Relaxed surfaces of Mg21O20 (Pmmm)

Miller indices refer to the conventional cell with roughly a = 11.7 Å, b = 2.9 Å, c = 13.1 Å. A slab's termination, or an adsorbate's site, needn't be the most stable one. Unless it was free, the lattice is the bulk crystal's, which may come from another functional.

A (001) slab (42 Mg and 40 O atoms), relaxed in r2SCAN:
82
Lattice="2.9435 0 0 0 23.4365 0 0 0 27.4536" pbc="T T F"
Mg 0 0 7.167
O 0 0 9.401
Mg 1.472 1.516 9.483
O 0 2.951 9.484
Mg 1.472 4.416 9.504
O 0 5.873 9.475
Mg 1.472 7.335 9.514
O 0 8.796 9.48
Mg 1.472 10.257 9.517
O 0 11.718 9.479
Mg 1.472 13.18 9.517
O 0 14.64 9.48
Mg 1.472 16.102 9.514
O 0 17.563 9.475
Mg 1.472 19.021 9.504
O 0 20.486 9.484
Mg 1.472 21.92 9.483
Mg 0 0 11.589
O 1.472 1.459 11.582
Mg 0 2.939 11.599
O 1.472 4.401 11.612
Mg 0 5.865 11.607
O 1.472 7.331 11.62
Mg 0 8.793 11.613
O 1.472 10.257 11.625
Mg 0 11.718 11.615
O 1.472 13.18 11.625
Mg 0 14.643 11.613
O 1.472 16.106 11.62
Mg 0 17.571 11.607
O 1.472 19.036 11.612
Mg 0 20.498 11.599
O 1.472 21.978 11.582
O 0 0 13.707
Mg 1.472 1.464 13.714
O 0 2.925 13.713
Mg 1.472 4.395 13.722
O 0 5.859 13.727
Mg 1.472 7.323 13.731
O 0 8.793 13.741
Mg 1.472 10.255 13.739
O 0 11.718 13.747
Mg 1.472 13.182 13.739
O 0 14.643 13.741
Mg 1.472 16.113 13.731
O 0 17.577 13.727
Mg 1.472 19.041 13.722
O 0 20.511 13.713
Mg 1.472 21.973 13.714
Mg 0 0 15.839
O 1.472 1.462 15.828
Mg 0 2.925 15.841
O 1.472 4.388 15.834
Mg 0 5.853 15.847
O 1.472 7.318 15.841
O 1.472 16.119 15.841
Mg 0 17.583 15.847
O 1.472 19.049 15.834
Mg 0 20.511 15.841
O 1.472 21.975 15.828
Mg 0 8.779 15.855
O 1.472 10.26 15.872
Mg 0 11.718 15.864
O 1.472 13.177 15.872
Mg 0 14.657 15.855
Mg 1.472 1.461 17.937
Mg 1.472 4.384 17.939
Mg 1.472 19.053 17.939
Mg 1.472 21.975 17.937
O 0 0 17.974
O 0 2.922 17.974
O 0 5.845 17.979
Mg 1.472 7.303 17.95
O 0 8.768 17.969
Mg 1.472 10.202 17.97
Mg 1.472 13.235 17.97
O 0 14.669 17.969
Mg 1.472 16.134 17.95
O 0 17.591 17.979
O 0 20.514 17.974
O 0 11.718 18.053
Mg 0 11.718 20.287

A (410) slab (105 Mg and 100 O atoms), relaxed in r2SCAN:
205
Lattice="13.1336 0 0 0 16.6116 0 0 0 22.6794" pbc="T T F"
Mg 6.567 14.728 7.025
O 0 2.056 7.118
O 2.032 4.175 7.148
O 11.102 4.175 7.148
O 0 6.243 7.136
O 2.043 8.314 7.147
O 11.091 8.314 7.147
O 0 10.403 7.111
Mg 0 12.468 7.15
O 2.089 12.482 7.114
O 11.045 12.482 7.114
O 4.504 14.398 7.141
O 8.63 14.398 7.141
O 0 14.546 7.093
O 2.145 16.578 7.105
O 10.989 16.578 7.105
Mg 0 -0.001 7.151
Mg 4.196 0.141 7.179
Mg 8.938 0.141 7.179
Mg 2.074 2.101 7.176
Mg 11.06 2.101 7.176
O 4.093 2.158 7.18
O 9.04 2.158 7.18
Mg 0 4.168 7.179
Mg 2.054 6.24 7.19
Mg 11.08 6.24 7.19
O 4.109 6.252 7.21
O 9.024 6.252 7.21
Mg 0 8.308 7.175
O 4.123 10.349 7.206
O 9.01 10.349 7.206
Mg 2.064 10.375 7.173
Mg 11.069 10.375 7.173
Mg 2.09 14.533 7.155
Mg 11.043 14.533 7.155
Mg 4.052 4.196 7.263
Mg 9.082 4.196 7.263
Mg 4.054 8.298 7.275
Mg 9.08 8.298 7.275
Mg 4.104 12.363 7.271
Mg 9.029 12.363 7.271
Mg 2.131 0.006 9.235
Mg 11.003 0.006 9.235
Mg 6.567 0.123 9.218
Mg 4.238 2.149 9.232
Mg 8.895 2.149 9.232
Mg 0 10.391 9.249
O 0 12.481 9.227
O 2.134 14.543 9.205
O 11 14.543 9.205
Mg 0 14.551 9.221
O 0 16.609 9.217
O 4.292 16.603 9.219
O 8.841 16.603 9.219
Mg 0 2.075 9.256
O 2.094 2.074 9.264
O 11.039 2.074 9.264
O 0 4.153 9.278
Mg 2.078 4.164 9.286
O 4.16 4.197 9.28
O 8.974 4.197 9.28
Mg 11.056 4.164 9.286
Mg 0 6.234 9.271
O 2.059 6.244 9.287
Mg 4.158 6.247 9.277
Mg 8.976 6.247 9.277
O 11.075 6.244 9.287
O 0 8.316 9.266
Mg 2.064 8.309 9.278
O 4.187 8.314 9.29
O 8.947 8.314 9.29
Mg 11.07 8.309 9.278
O 2.063 10.389 9.26
Mg 4.158 10.367 9.278
Mg 8.976 10.367 9.278
O 11.07 10.389 9.26
O 4.186 12.425 9.278
O 8.948 12.425 9.278
Mg 2.086 12.465 9.255
Mg 11.048 12.465 9.255
Mg 4.272 14.485 9.271
Mg 8.862 14.485 9.271
Mg 0 0.017 11.311
O 2.114 0.01 11.305
O 11.02 0.01 11.305
O 0 2.086 11.34
Mg 2.126 2.086 11.34
O 4.273 2.086 11.34
Mg 6.567 2.086 11.34
O 8.86 2.086 11.34
Mg 11.007 2.086 11.34
Mg 4.259 4.207 11.33
Mg 8.875 4.207 11.33
Mg 4.172 8.326 11.345
Mg 8.961 8.326 11.345
O 0 10.392 11.34
Mg 2.083 10.392 11.34
O 4.209 10.392 11.34
O 8.924 10.392 11.34
Mg 11.051 10.392 11.34
Mg 0 12.473 11.326
O 2.076 12.468 11.323
Mg 4.172 12.459 11.334
Mg 8.961 12.459 11.334
O 11.058 12.468 11.323
Mg 2.107 14.549 11.313
O 4.197 14.517 11.327
O 8.937 14.517 11.327
Mg 11.027 14.549 11.313
O 0 14.552 11.296
Mg 4.259 16.578 11.349
Mg 8.875 16.578 11.349
Mg 0 4.156 11.368
O 2.114 4.163 11.375
O 11.02 4.163 11.375
O 0 6.232 11.383
Mg 2.107 6.235 11.366
Mg 11.027 6.235 11.366
O 4.197 6.267 11.352
O 8.937 6.267 11.352
Mg 0 8.311 11.354
O 2.076 8.317 11.356
O 11.058 8.317 11.356
O 0 0.02 13.401
Mg 2.078 0.009 13.394
Mg 11.056 0.009 13.394
Mg 4.238 2.023 13.447
Mg 8.895 2.023 13.447
Mg 0 2.097 13.424
O 2.094 2.099 13.415
O 11.039 2.099 13.415
Mg 2.131 4.167 13.444
Mg 11.003 4.167 13.444
Mg 4.272 6.299 13.408
Mg 8.862 6.299 13.408
Mg 2.086 8.319 13.424
Mg 11.048 8.319 13.424
O 4.186 8.36 13.402
O 8.948 8.36 13.402
Mg 0 10.393 13.431
O 2.063 10.395 13.419
Mg 4.158 10.417 13.401
Mg 8.976 10.417 13.401
O 11.07 10.395 13.419
O 0 12.468 13.413
Mg 2.064 12.475 13.401
O 4.187 12.471 13.389
O 8.947 12.471 13.389
Mg 11.07 12.475 13.401
Mg 0 14.55 13.408
O 2.059 14.541 13.392
Mg 4.158 14.537 13.403
Mg 8.976 14.537 13.403
O 11.075 14.541 13.392
O 4.16 16.587 13.4
O 8.974 16.587 13.4
Mg 6.567 4.05 13.461
O 0 4.175 13.463
O 4.292 4.182 13.461
O 8.841 4.182 13.461
Mg 0 6.233 13.458
O 2.134 6.242 13.475
O 11 6.242 13.475
O 0 8.304 13.452
Mg 4.104 8.422 15.408
Mg 9.029 8.422 15.408
Mg 4.054 12.487 15.404
Mg 9.08 12.487 15.404
Mg 4.052 16.588 15.416
Mg 9.082 16.588 15.416
Mg 0 0.005 15.5
O 4.093 2.015 15.5
O 9.04 2.015 15.5
Mg 2.074 2.072 15.503
Mg 11.06 2.072 15.503
Mg 4.196 4.032 15.5
Mg 8.938 4.032 15.5
Mg 0 4.174 15.529
Mg 2.09 6.251 15.525
Mg 11.043 6.251 15.525
O 4.504 6.386 15.538
O 8.63 6.386 15.538
Mg 0 8.316 15.53
Mg 2.064 10.41 15.506
O 4.123 10.436 15.473
O 9.01 10.436 15.473
Mg 11.069 10.41 15.506
Mg 0 12.476 15.505
O 2.043 12.47 15.533
O 11.091 12.47 15.533
O 0 14.541 15.544
Mg 2.054 14.544 15.49
O 4.109 14.532 15.469
O 9.024 14.532 15.469
Mg 11.08 14.544 15.49
O 2.032 16.61 15.531
O 11.102 16.61 15.531
O 0 2.117 15.562
O 2.145 4.206 15.574
O 10.989 4.206 15.574
O 0 6.238 15.586
O 2.089 8.302 15.566
O 11.045 8.302 15.566
O 0 10.381 15.569
Mg 6.567 6.057 15.654

A (001) slab (21 Mg and 20 O atoms), relaxed in r2SCAN with the first 16 atoms held:
41
Lattice="2.9435 0 0 0 11.7182 0 0 0 25.1803" pbc="T T F"
Mg 0 0 11.599
O 1.472 1.459 11.6
Mg 0 2.931 11.607
O 1.472 4.395 11.619
Mg 0 5.859 11.612
O 1.472 7.323 11.619
Mg 0 8.787 11.607
O 1.472 10.259 11.6
O 0 0 13.727
Mg 1.472 1.462 13.727
O 0 2.924 13.727
Mg 1.472 4.395 13.727
O 0 5.859 13.727
Mg 1.472 7.324 13.727
O 0 8.794 13.727
Mg 1.472 10.256 13.727
Mg 0 0 7.162
O 0 0 9.421
Mg 1.472 1.51 9.49
O 0 2.942 9.492
Mg 1.472 4.405 9.508
O 0 5.859 9.479
Mg 1.472 7.314 9.508
O 0 8.777 9.492
Mg 1.472 10.209 9.49
Mg 0 0 15.849
O 1.472 1.464 15.842
Mg 0 2.928 15.848
O 1.472 4.393 15.842
Mg 0 5.859 15.847
O 1.472 7.325 15.842
Mg 0 8.79 15.848
O 1.472 10.254 15.842
Mg 1.472 1.464 17.943
Mg 1.472 4.394 17.942
Mg 1.472 7.324 17.942
Mg 1.472 10.254 17.943
O 0 0 17.984
O 0 2.929 17.986
O 0 5.859 17.985
O 0 8.79 17.986
